Relaxed structures from a DFT study of Ru on In's site in In2O3 (Ia-3)

They can include metastable forms and reference structures, such as a clean host or a free molecule. Learned potentials proposed many of the starting structures, and made any amorphous part.

A periodic cell (In63O96Ru, charge +2, net moment 3 μB), relaxed in r2SCAN:
160
Lattice="-10.1569 0 10.1569 -10.1569 0 -10.1569 0 -10.1569 -10.1569" pbc="T T T"
O -9.029 -9.036 -16.804
O -11.886 -8.874 -16.476
In -10.146 -7.63 -15.582
In -7.618 -9.822 -15.223
O -13.65 -8.968 -14.122
O -11.279 -6.648 -14.106
O -9.048 -8.593 -14.041
O -6.274 -9.039 -13.658
In -12.694 -7.626 -12.698
In -7.619 -7.618 -12.695
In -10.494 -5.067 -12.695
O -11.348 -9.034 -11.729
O -8.963 -6.196 -11.733
O -14.116 -8.588 -11.359
O -11.275 -3.502 -11.351
O -8.572 -8.956 -11.262
O -3.958 -8.588 -11.285
O -6.189 -6.643 -11.35
O -11.727 -6.27 -11.308
In -10.151 -7.618 -10.5
In -12.693 -9.814 -10.154
In -2.552 -9.809 -10.168
In -7.619 -5.414 -10.168
In -12.698 -4.735 -10.163
In -15.234 -7.622 -9.813
In -5.091 -7.606 -9.808
In -10.146 -2.54 -9.821
O -16.81 -8.966 -9.033
O -6.588 -8.964 -9.026
O -11.269 -8.583 -8.96
O -9.006 -6.648 -8.965
O -13.663 -6.275 -9.045
O -8.581 -3.884 -9.038
O -14.114 -3.506 -8.965
O -11.727 -1.129 -9.035
O -1.242 -8.429 -8.873
O -3.351 -6.362 -8.915
O -14.041 -9.046 -8.582
O -16.44 -6.199 -8.587
O -6.208 -6.2 -8.587
O -11.349 -3.927 -8.588
O -8.965 -1.11 -8.592
O -3.796 -8.916 -8.428
In -10.501 -10.155 -7.613
In -17.779 -7.621 -7.625
In -12.697 -7.618 -7.617
In -7.616 -7.615 -7.609
Ru -2.54 -7.618 -7.617
In -14.893 -5.081 -7.621
In -9.814 -5.072 -7.617
In -4.732 -5.067 -7.604
In -12.705 -2.537 -7.62
In -7.619 -2.539 -7.617
In -10.506 -0.012 -7.629
O -1.285 -6.32 -6.805
O -11.354 -6.19 -6.652
O -16.443 -3.97 -6.651
O -14.047 -1.113 -6.664
O -8.954 -9.037 -6.647
O -6.273 -3.969 -6.642
O -3.839 -6.806 -6.361
O -16.388 -8.588 -6.269
O -6.192 -8.571 -6.267
O -14.125 -6.653 -6.274
O -9.052 -3.493 -6.279
O -11.288 -1.508 -6.271
O -11.732 -8.961 -6.189
O -18.807 -6.271 -6.208
O -8.585 -6.269 -6.2
O -13.667 -3.875 -6.198
O -3.51 -3.95 -6.198
O -6.656 -1.195 -6.196
In -10.16 -7.614 -5.421
In -15.248 -2.553 -5.421
In -5.092 -2.539 -5.413
In -7.632 -9.815 -5.066
In -12.701 -5.422 -5.08
In -2.528 -5.427 -5.066
In -17.788 -4.736 -5.081
In -7.628 -4.734 -5.072
In -12.733 -0.357 -5.078
In -5.079 -7.654 -4.721
In -15.243 -7.618 -4.734
In -10.161 -2.527 -4.735
O -16.822 -6.28 -3.971
O -6.638 -6.286 -3.977
O -11.731 -3.872 -3.969
O -1.566 -3.885 -3.968
O -8.592 -1.196 -3.958
O -13.668 -8.966 -3.926
O -9.049 -8.584 -3.871
O -11.279 -6.648 -3.874
O -16.359 -3.514 -3.882
O -6.199 -3.513 -3.882
O -14.132 -1.576 -3.883
O -3.962 -1.577 -3.883
O -3.887 -6.209 -3.57
O -6.274 -9.052 -3.502
O -14.046 -6.202 -3.505
O -19.119 -3.959 -3.512
O -8.962 -3.956 -3.513
O -11.365 -1.101 -3.519
In -10.501 -5.067 -2.552
In -5.422 -5.082 -2.551
In -9.815 -10.154 -2.526
In -12.7 -7.61 -2.536
In -7.619 -7.618 -2.538
In -15.581 -5.074 -2.548
In -17.774 -2.538 -2.54
In -12.697 -2.539 -2.538
In -7.621 -2.541 -2.536
In -2.54 -2.539 -2.538
In -14.894 -0.012 -2.525
In -9.813 -0.005 -2.529
In -4.744 -0.012 -2.539
O -8.963 -6.184 -1.575
O -14.029 -3.978 -1.558
O -3.878 -3.972 -1.585
O -16.432 -1.123 -1.563
O -6.275 -1.12 -1.565
O -11.351 -9.027 -1.507
O -6.188 -6.651 -1.206
O -11.263 -3.503 -1.194
O -19.195 -1.566 -1.195
O -9.036 -1.564 -1.195
O -8.599 -8.95 -1.1
O -11.744 -6.268 -1.111
O -16.802 -3.883 -1.119
O -6.644 -3.883 -1.122
O -13.663 -1.207 -1.108
O -3.515 -1.194 -1.109
In -10.158 -7.582 -0.356
In -15.233 -2.552 -0.342
In -5.085 -2.549 -0.344
In -7.605 -5.421 -0.011
In -12.661 -4.722 0.001
In -17.766 -0.345 -0.004
In -7.606 -0.343 0.004
In -10.147 -2.526 0.344
O -8.583 -3.884 1.106
O -11.728 -1.204 1.121
O -9.046 -6.665 1.19
O -14.106 -3.571 1.194
O -16.343 -1.586 1.202
O -6.181 -1.559 1.208
O -11.347 -3.966 1.587
O -8.952 -1.109 1.574
In -9.801 -5.079 2.504
In -12.689 -2.542 2.543
In -7.619 -2.539 2.54
In -15.58 -0.007 2.54
In -5.436 0 2.576
O -14.045 -1.152 3.511
O -9.057 -3.52 3.872
O -11.281 -1.573 3.889
O -6.655 -1.195 3.974
In -12.697 -0.344 5.086
In -10.153 -2.53 5.424
O -8.594 -1.196 6.202
O -11.359 -1.107 6.665

A periodic cell (In63O96Ru, charge +1, net moment 2 μB), relaxed in r2SCAN:
160
Lattice="-10.1569 0 10.1569 -10.1569 0 -10.1569 0 -10.1569 -10.1569" pbc="T T T"
In -10.514 -10.153 -17.808
O -9.019 -9.038 -16.804
O -11.863 -8.87 -16.474
In -10.162 -7.619 -15.588
In -7.628 -9.816 -15.23
O -13.648 -8.964 -14.122
O -11.269 -6.652 -14.066
O -9.051 -8.589 -14.044
O -6.279 -9.041 -13.664
In -12.693 -7.619 -12.695
In -7.619 -7.618 -12.696
In -10.495 -5.074 -12.696
O -11.351 -9.038 -11.725
O -8.958 -6.195 -11.727
O -14.118 -8.588 -11.357
O -11.274 -3.507 -11.354
O -8.578 -8.958 -11.267
O -3.968 -8.584 -11.325
O -6.186 -6.646 -11.347
O -11.724 -6.273 -11.287
In -10.151 -7.618 -10.499
In -12.695 -9.813 -10.154
In -2.555 -9.804 -10.154
In -7.61 -5.42 -10.161
In -12.697 -4.735 -10.16
In -15.237 -7.62 -9.813
In -5.076 -7.617 -9.803
In -10.149 -2.543 -9.819
O -16.811 -8.965 -9.035
O -6.609 -8.962 -9.035
O -11.269 -8.584 -8.958
O -9.013 -6.65 -8.962
O -13.665 -6.276 -9.044
O -8.58 -3.885 -9.039
O -14.115 -3.507 -8.963
O -11.722 -1.176 -9.048
O -1.216 -8.505 -8.915
O -3.374 -6.366 -8.917
O -14.041 -9.042 -8.584
O -16.44 -6.198 -8.586
O -6.218 -6.198 -8.587
O -11.349 -3.949 -8.586
O -8.959 -1.109 -8.593
O -3.814 -8.962 -8.498
In -5.415 -10.146 -7.598
In -17.783 -7.62 -7.621
In -12.697 -7.618 -7.617
In -7.611 -7.616 -7.613
Ru -2.54 -7.618 -7.617
In -14.893 -5.08 -7.621
In -9.811 -5.077 -7.617
In -4.723 -5.083 -7.583
In -12.695 -2.537 -7.622
In -7.619 -2.539 -7.617
O -1.267 -6.274 -6.736
O -14.04 -1.118 -6.659
O -8.954 -9.038 -6.648
O -11.353 -6.193 -6.65
O -16.438 -3.967 -6.65
O -6.278 -3.969 -6.641
O -16.381 -8.586 -6.273
O -6.189 -8.576 -6.273
O -14.125 -6.652 -6.276
O -3.864 -6.731 -6.319
O -9.053 -3.497 -6.277
O -11.279 -1.506 -6.274
O -11.729 -8.96 -6.191
O -18.785 -6.274 -6.2
O -8.583 -6.271 -6.199
O -13.662 -3.877 -6.199
O -3.515 -3.903 -6.187
O -6.657 -1.194 -6.195
In -10.157 -7.616 -5.422
In -15.241 -2.546 -5.424
In -5.088 -2.536 -5.415
In -7.621 -9.813 -5.072
In -12.699 -5.423 -5.08
In -2.525 -5.432 -5.08
In -17.784 -4.735 -5.081
In -7.626 -4.732 -5.072
In -12.723 -0.341 -5.089
In -15.243 -7.618 -4.735
In -5.066 -7.635 -4.738
In -10.163 -2.525 -4.737
O -16.816 -6.278 -3.967
O -6.64 -6.282 -3.973
O -11.73 -3.873 -3.968
O -1.566 -3.887 -3.967
O -8.592 -1.196 -3.958
O -13.67 -8.963 -3.947
O -9.043 -8.585 -3.876
O -11.276 -6.648 -3.877
O -16.353 -3.513 -3.883
O -6.2 -3.508 -3.879
O -14.126 -1.572 -3.884
O -3.963 -1.572 -3.88
O -6.268 -9.043 -3.508
O -14.043 -6.198 -3.51
O -3.883 -6.202 -3.541
O -19.116 -3.961 -3.51
O -8.965 -3.958 -3.511
O -11.365 -1.101 -3.519
In -9.815 -10.154 -2.531
In -12.701 -7.617 -2.539
In -7.619 -7.618 -2.539
In -15.579 -5.077 -2.544
In -10.503 -5.073 -2.544
In -5.422 -5.082 -2.546
In -17.772 -2.538 -2.542
In -12.697 -2.539 -2.539
In -7.622 -2.541 -2.535
In -2.54 -2.539 -2.539
In -14.891 -0.006 -2.533
In -9.815 -0.002 -2.533
In -4.742 -0.005 -2.538
O -8.969 -6.193 -1.569
O -14.029 -3.978 -1.558
O -3.88 -3.968 -1.578
O -16.43 -1.121 -1.567
O -6.278 -1.118 -1.567
O -11.355 -9.034 -1.536
O -6.194 -6.65 -1.201
O -11.268 -3.507 -1.193
O -19.194 -1.571 -1.198
O -9.041 -1.566 -1.194
O -8.597 -8.954 -1.104
O -11.746 -6.272 -1.112
O -16.802 -3.883 -1.119
O -6.647 -3.883 -1.117
O -13.664 -1.206 -1.109
O -3.514 -1.192 -1.11
In -10.171 -7.601 -0.339
In -15.231 -2.554 -0.341
In -5.082 -2.544 -0.344
In -7.616 -5.423 -0.005
In -12.671 -4.738 0.012
In -17.768 -0.347 -0.005
In -7.61 -0.344 0.004
In -10.153 -2.533 0.347
O -8.59 -3.886 1.114
O -11.732 -1.202 1.122
O -9.048 -6.66 1.196
O -14.115 -3.573 1.197
O -16.341 -1.582 1.2
O -6.183 -1.561 1.205
O -11.354 -3.961 1.582
O -8.956 -1.112 1.573
In -9.822 -5.089 2.521
In -12.699 -2.542 2.545
In -7.619 -2.539 2.54
In -15.583 -0.002 2.54
In -10.501 0.001 2.544
O -14.045 -1.13 3.509
O -9.054 -3.518 3.875
O -11.279 -1.572 3.886
O -6.647 -1.193 3.966
In -12.697 -0.344 5.083
In -10.155 -2.535 5.424
O -8.59 -1.196 6.197
O -11.357 -1.111 6.657

A periodic cell (In63O96Ru, net moment 1 μB), relaxed in r2SCAN:
160
Lattice="-10.1569 0 10.1569 -10.1569 0 -10.1569 0 -10.1569 -10.1569" pbc="T T T"
In -10.518 -10.144 -17.801
O -8.973 -9.046 -16.802
O -11.786 -8.928 -16.446
In -10.18 -7.637 -15.601
In -7.624 -9.813 -15.232
O -13.654 -8.961 -14.123
O -11.269 -6.654 -14.055
O -9.051 -8.588 -14.041
O -6.278 -9.041 -13.663
In -4.736 -10.155 -12.688
In -12.694 -7.617 -12.7
In -7.618 -7.618 -12.696
In -10.501 -5.08 -12.703
O -11.353 -9.04 -11.725
O -8.959 -6.195 -11.729
O -14.119 -8.587 -11.357
O -11.273 -3.511 -11.357
O -8.582 -8.959 -11.267
O -3.968 -8.582 -11.336
O -6.186 -6.647 -11.35
O -11.726 -6.276 -11.281
In -10.156 -7.617 -10.502
In -12.697 -9.812 -10.157
In -7.613 -5.422 -10.159
In -12.696 -4.736 -10.16
In -2.546 -9.799 -10.14
In -15.238 -7.62 -9.813
In -5.057 -7.598 -9.79
In -10.154 -2.542 -9.816
O -11.727 -1.207 -9.052
O -16.809 -8.961 -9.038
O -6.616 -8.96 -9.04
O -11.273 -8.585 -8.959
O -9.034 -6.651 -8.961
O -13.666 -6.277 -9.043
O -8.585 -3.883 -9.04
O -14.119 -3.512 -8.96
O -1.174 -8.556 -8.934
O -3.451 -6.308 -8.945
O -14.04 -9.041 -8.587
O -16.437 -6.198 -8.583
O -6.264 -6.19 -8.589
O -11.352 -3.967 -8.588
O -8.961 -1.113 -8.59
O -3.822 -8.971 -8.525
In -15.583 -10.156 -7.616
In -10.501 -10.156 -7.615
In -5.403 -10.138 -7.61
In -17.782 -7.62 -7.614
In -12.697 -7.618 -7.617
In -7.612 -7.616 -7.62
Ru -2.54 -7.618 -7.617
In -14.892 -5.08 -7.619
In -9.811 -5.08 -7.618
In -4.719 -5.091 -7.591
In -12.692 -2.542 -7.621
In -7.618 -2.539 -7.617
O -8.957 -9.038 -6.651
O -1.258 -6.264 -6.709
O -14.039 -1.121 -6.66
O -11.354 -6.194 -6.647
O -16.437 -3.965 -6.649
O -6.276 -3.965 -6.644
O -16.36 -8.584 -6.273
O -6.194 -8.579 -6.276
O -14.121 -6.65 -6.275
O -3.905 -6.679 -6.3
O -9.046 -3.505 -6.275
O -11.276 -1.549 -6.275
O -11.728 -8.958 -6.191
O -18.778 -6.276 -6.194
O -8.585 -6.274 -6.196
O -13.664 -3.881 -6.196
O -3.51 -3.872 -6.183
O -6.652 -1.195 -6.194
In -10.156 -7.616 -5.422
In -15.238 -2.54 -5.425
In -5.082 -2.536 -5.418
In -7.615 -9.811 -5.077
In -12.697 -5.423 -5.077
In -2.534 -5.437 -5.095
In -17.785 -4.737 -5.082
In -7.62 -4.733 -5.076
In -12.703 -0.33 -5.1
In -5.06 -7.619 -4.751
In -15.238 -7.618 -4.733
In -10.161 -2.533 -4.735
O -13.667 -8.959 -3.953
O -16.812 -6.276 -3.967
O -6.644 -6.278 -3.969
O -11.729 -3.879 -3.961
O -1.57 -3.888 -3.967
O -8.588 -1.199 -3.959
O -9.04 -8.586 -3.88
O -11.275 -6.649 -3.878
O -16.352 -3.51 -3.884
O -6.198 -3.507 -3.877
O -14.119 -1.568 -3.888
O -3.964 -1.567 -3.877
O -6.268 -9.037 -3.513
O -14.041 -6.196 -3.509
O -3.882 -6.196 -3.518
O -19.116 -3.961 -3.51
O -8.964 -3.962 -3.507
O -11.36 -1.106 -3.515
In -9.814 -10.154 -2.535
In -12.699 -7.618 -2.535
In -7.618 -7.618 -2.539
In -15.581 -5.078 -2.54
In -10.505 -5.077 -2.535
In -5.423 -5.081 -2.542
In -17.773 -2.537 -2.543
In -12.697 -2.539 -2.539
In -7.621 -2.541 -2.535
In -2.54 -2.539 -2.539
In -14.889 -0.001 -2.542
In -9.813 -0.001 -2.537
O -11.355 -9.039 -1.559
O -8.969 -6.198 -1.565
O -14.034 -3.973 -1.562
O -3.882 -3.963 -1.572
O -16.43 -1.116 -1.57
O -6.278 -1.117 -1.568
O -6.197 -6.649 -1.197
O -11.275 -3.511 -1.189
O -19.196 -1.572 -1.2
O -9.041 -1.568 -1.193
O -8.593 -8.957 -1.109
O -11.74 -6.275 -1.111
O -16.806 -3.879 -1.119
O -6.649 -3.883 -1.113
O -13.664 -1.2 -1.116
O -3.51 -1.191 -1.11
In -10.177 -7.617 -0.326
In -15.232 -2.546 -0.342
In -5.078 -2.54 -0.343
In -7.622 -5.425 0
In -12.691 -4.749 0.022
In -17.774 -0.346 -0.001
In -7.609 -0.342 0.005
In -10.156 -2.539 0.348
O -8.592 -3.886 1.119
O -11.729 -1.197 1.119
O -9.043 -6.656 1.199
O -14.118 -3.53 1.198
O -16.348 -1.574 1.198
O -6.184 -1.562 1.204
O -11.355 -3.958 1.583
O -8.957 -1.113 1.572
In -9.834 -5.098 2.533
In -12.702 -2.536 2.543
In -7.618 -2.539 2.54
O -14.041 -1.111 3.511
O -9.053 -3.516 3.876
O -11.275 -1.567 3.883
O -6.645 -1.192 3.961
In -12.698 -0.343 5.083
In -10.159 -2.539 5.422
O -8.588 -1.195 6.193
O -11.355 -1.115 6.652
